Relaxed structures: P63/mmc K3P(10-10) on P42/mnm SnO2(101)

1 cell of K3P(10-10) on 2 of SnO2(101), with [1-210] along [10-1]; the film is strained by +1.6% and −4.7% in the plane and +0.2% along its normal. The learned potential PET-MAD placed the film on the substrate, for up to three pairs of terminations. DFT then relaxed up to 6 Å on each side of the interface, with the rest of the substrate held and the rest of the film rigid, and the same atoms of each slab alone.

The interface (30 K, 56 O, 10 P and 28 Sn atoms), relaxed in r2SCAN+rVV10:
124
Lattice="0 5.7317 0 -9.5039 0 0 0 0 56" pbc="T T F"
O -8.627 0.989 6.626
O -3.876 0.989 6.626
O -8.009 3.851 6.625
O -3.257 3.851 6.625
Sn -7.309 2.227 7.499
Sn -2.557 2.227 7.499
Sn -9.322 5.092 7.499
Sn -4.57 5.092 7.499
O -6.218 0.513 8.197
O -1.466 0.513 8.197
O -5.663 3.379 8.199
O -0.911 3.379 8.199
O -8.049 2.027 9.38
O -3.297 2.027 9.38
O -8.584 4.892 9.381
O -3.832 4.892 9.381
Sn -7.097 0.357 10.106
Sn -2.345 0.357 10.106
Sn -4.784 3.222 10.106
Sn -0.032 3.222 10.106
O -5.679 1.568 10.927
O -0.927 1.568 10.927
O -6.204 4.433 10.925
O -1.452 4.433 10.925
O -8.052 0.232 11.954
O -3.3 0.232 11.954
O -8.58 3.098 11.954
O -3.828 3.098 11.954
Sn -4.752 1.436 12.766
Sn 0 1.436 12.766
Sn -7.128 4.302 12.766
Sn -2.376 4.302 12.766
O -6.204 2.64 13.578
O -1.452 2.64 13.578
O -5.676 5.506 13.578
O -0.923 5.506 13.578
O -8.58 1.306 14.611
O -3.828 1.306 14.611
O -8.052 4.172 14.611
O -3.3 4.172 14.611
Sn -7.128 2.51 15.423
Sn -2.376 2.51 15.423
Sn -4.752 5.376 15.423
Sn 0 5.376 15.423
O -6.204 0.848 16.235
O -1.452 0.848 16.235
O -5.676 3.714 16.235
O -0.923 3.714 16.235
O -8.052 2.38 17.268
O -3.3 2.38 17.268
O -8.58 5.246 17.268
O -3.828 5.246 17.268
Sn -7.128 0.718 18.08
Sn -2.376 0.718 18.08
Sn -4.752 3.584 18.08
Sn 0 3.584 18.08
O -5.676 1.922 18.892
O -0.923 1.922 18.892
O -6.204 4.788 18.892
O -1.452 4.788 18.892
O -8.111 0.595 19.886
O -3.771 3.444 19.911
O -8.618 3.454 19.939
O -3.262 0.558 19.96
Sn -4.645 1.8 20.73
Sn -0.048 1.814 20.745
Sn -7.188 4.675 20.658
Sn -2.376 4.609 20.81
O -5.773 0.212 21.42
O -6.073 3.092 21.427
O -0.907 0.105 21.504
O -1.473 2.976 21.705
O -8.459 1.622 22.508
O -7.953 4.489 22.575
O -3.89 1.6 22.716
O -3.325 4.555 22.735
Sn -6.897 2.759 23.2
Sn -5.074 5.634 23.241
Sn -9.478 5.649 23.272
Sn -2.275 2.816 23.735
O -6.295 1.187 24.277
O -1.019 1.25 24.306
O -5.77 4.066 24.267
O -0.75 4.186 24.349
K -2.903 5.606 25.249
K -9.057 2.571 25.965
K -5.878 2.677 26.469
P -2.786 2.752 26.457
K -0.709 5.456 27.192
K -4.274 5.548 28.281
P -7.426 5.572 28.391
K -2.365 2.676 29.611
K -7.526 2.701 29.766
K -9.17 5.563 31.388
K -5.964 5.552 31.387
P -2.815 5.554 31.366
P -7.568 2.696 33.037
K -4.42 2.699 33.016
K -1.212 2.682 33.016
K -2.82 5.555 34.645
K -7.575 5.56 34.657
K -9.17 2.697 36.285
K -5.964 2.686 36.285
P -2.815 2.688 36.264
K -1.212 5.548 37.914
P -7.568 5.561 37.935
K -4.42 5.564 37.914
K -2.82 2.689 39.543
K -7.575 2.694 39.555
K -9.17 5.563 41.184
K -5.964 5.552 41.183
P -2.815 5.554 41.162
P -7.568 2.696 42.833
K -4.42 2.699 42.812
K -1.212 2.682 42.812
K -7.585 5.562 44.39
K -2.824 5.552 44.532
K -5.966 2.698 46.045
K -9.19 2.698 46.061
P -2.828 2.688 46.191
P -7.583 5.561 47.609
K -4.48 5.567 47.858
K -1.18 5.56 47.867
K -7.563 2.699 49.373

The strained slab of P63/mmc K3P(10-10) alone (30 K and 10 P atoms), relaxed in r2SCAN+rVV10:
40
Lattice="0 5.7317 0 -9.5039 0 0 0 0 38.4" pbc="T T F"
K -2.83 5.564 6.928
K -9.244 2.695 8.437
K -5.945 2.699 8.433
P -2.843 2.695 8.691
P -7.597 5.56 10.106
K -4.456 5.565 10.241
K -1.23 5.56 10.252
K -7.602 2.693 11.765
K -2.857 2.695 11.91
K -9.193 5.569 13.487
K -5.986 5.558 13.487
P -2.837 5.56 13.466
P -7.59 2.701 15.136
K -4.442 2.704 15.115
K -1.235 2.688 15.116
K -2.842 5.561 16.744
K -7.598 5.566 16.756
K -9.193 2.703 18.385
K -5.986 2.692 18.385
P -2.837 2.694 18.363
P -7.59 5.567 20.035
K -4.442 5.57 20.013
K -1.235 5.554 20.014
K -2.842 2.695 21.642
K -7.598 2.7 21.654
K -9.193 5.569 23.283
K -5.986 5.558 23.282
P -2.837 5.56 23.262
P -7.59 2.701 24.932
K -4.442 2.704 24.911
K -1.235 2.688 24.912
K -7.608 5.568 26.49
K -2.847 5.558 26.631
K -5.988 2.704 28.144
K -9.212 2.704 28.161
P -2.85 2.694 28.291
P -7.605 5.567 29.709
K -4.502 5.573 29.957
K -1.202 5.566 29.967
K -7.586 2.705 31.472
